Relaxed crystal structures

BaCO3 (Pnma), relaxed in PBE:
{"group": "Pnma", "cell": {"a": 6.577, "b": 5.353, "c": 8.955}, "sites": [["Ba", "4c", 0.7541, 0.25, 0.4163], ["C", "4c", 0.9221, 0.25, 0.7565], ["O", "4c", 0.915, 0.25, 0.9013], ["O", "8d", 0.9216, 0.4601, 0.6839]]}

LaBO3 (Pnma), relaxed in PBE:
{"group": "Pnma", "cell": {"a": 5.937, "b": 5.143, "c": 8.284}, "sites": [["La", "4c", 0.7564, 0.25, 0.4154], ["B", "4c", 0.9208, 0.25, 0.7609], ["O", "4c", 0.9082, 0.25, 0.9269], ["O", "8d", 0.916, 0.4821, 0.6765]]}

BeB4 (Pnma), relaxed in PBE:
{"group": "Pnma", "cell": {"a": 5.947, "b": 4.375, "c": 6.389}, "sites": [["Be", "4c", 0.2212, 0.25, 0.3244], ["B", "4c", 0.2776, 0.25, 0.6293], ["B", "4c", 0.9622, 0.25, 0.6702], ["B", "8d", 0.1287, 0.558, 0.5633]]}

LiB3C (Pnma), relaxed in r2SCAN:
{"group": "Pnma", "cell": {"a": 5.136, "b": 4.264, "c": 7.119}, "sites": [["Li", "4c", 0.4373, 0.25, 0.3735], ["C", "4c", 0.2634, 0.25, 0.6539], ["B", "4c", 0.9311, 0.25, 0.6567], ["B", "8d", 0.1332, 0.5556, 0.571]]}

NaB3C (Pnma), relaxed in r2SCAN:
{"group": "Pnma", "cell": {"a": 5.362, "b": 4.276, "c": 7.518}, "sites": [["Na", "4c", 0.4327, 0.25, 0.3813], ["C", "4c", 0.2259, 0.25, 0.6719], ["B", "4c", 0.9076, 0.25, 0.6515], ["B", "8d", 0.113, 0.555, 0.5777]]}

MgBeB2C (Pnma), relaxed in PBE:
{"group": "Pnma", "cell": {"a": 5.424, "b": 4.346, "c": 7.652}, "sites": [["Mg", "4c", 0.4506, 0.25, 0.3616], ["C", "4c", 0.2795, 0.25, 0.6294], ["Be", "4c", 0.9396, 0.25, 0.6687], ["B", "8d", 0.1361, 0.5519, 0.5588]]}

CaBeB2C (Pnma), relaxed in r2SCAN:
{"group": "Pnma", "cell": {"a": 5.551, "b": 4.324, "c": 8.327}, "sites": [["Ca", "4c", 0.4297, 0.25, 0.3617], ["C", "4c", 0.2429, 0.25, 0.6501], ["Be", "4c", 0.9109, 0.25, 0.6589], ["B", "8d", 0.12, 0.5518, 0.5652]]}

SrBeB2C (Pnma), relaxed in r2SCAN:
{"group": "Pnma", "cell": {"a": 5.833, "b": 4.37, "c": 8.557}, "sites": [["Sr", "4c", 0.4354, 0.25, 0.3649], ["C", "4c", 0.2195, 0.25, 0.6568], ["Be", "4c", 0.9026, 0.25, 0.6558], ["B", "8d", 0.1086, 0.5514, 0.5672]]}

CaAlB3 (Pnma), relaxed in PBE:
{"group": "Pnma", "cell": {"a": 6.048, "b": 4.624, "c": 9.156}, "sites": [["Ca", "4c", 0.4592, 0.25, 0.3626], ["B", "4c", 0.2546, 0.25, 0.6298], ["Al", "4c", 0.9007, 0.25, 0.6585], ["B", "8d", 0.1222, 0.5603, 0.5608]]}

KB3C (Pnma), relaxed in r2SCAN:
{"group": "Pnma", "cell": {"a": 5.778, "b": 4.314, "c": 7.803}, "sites": [["K", "4c", 0.4478, 0.25, 0.3993], ["C", "4c", 0.1883, 0.25, 0.6858], ["B", "4c", 0.8933, 0.25, 0.6535], ["B", "8d", 0.09, 0.554, 0.584]]}
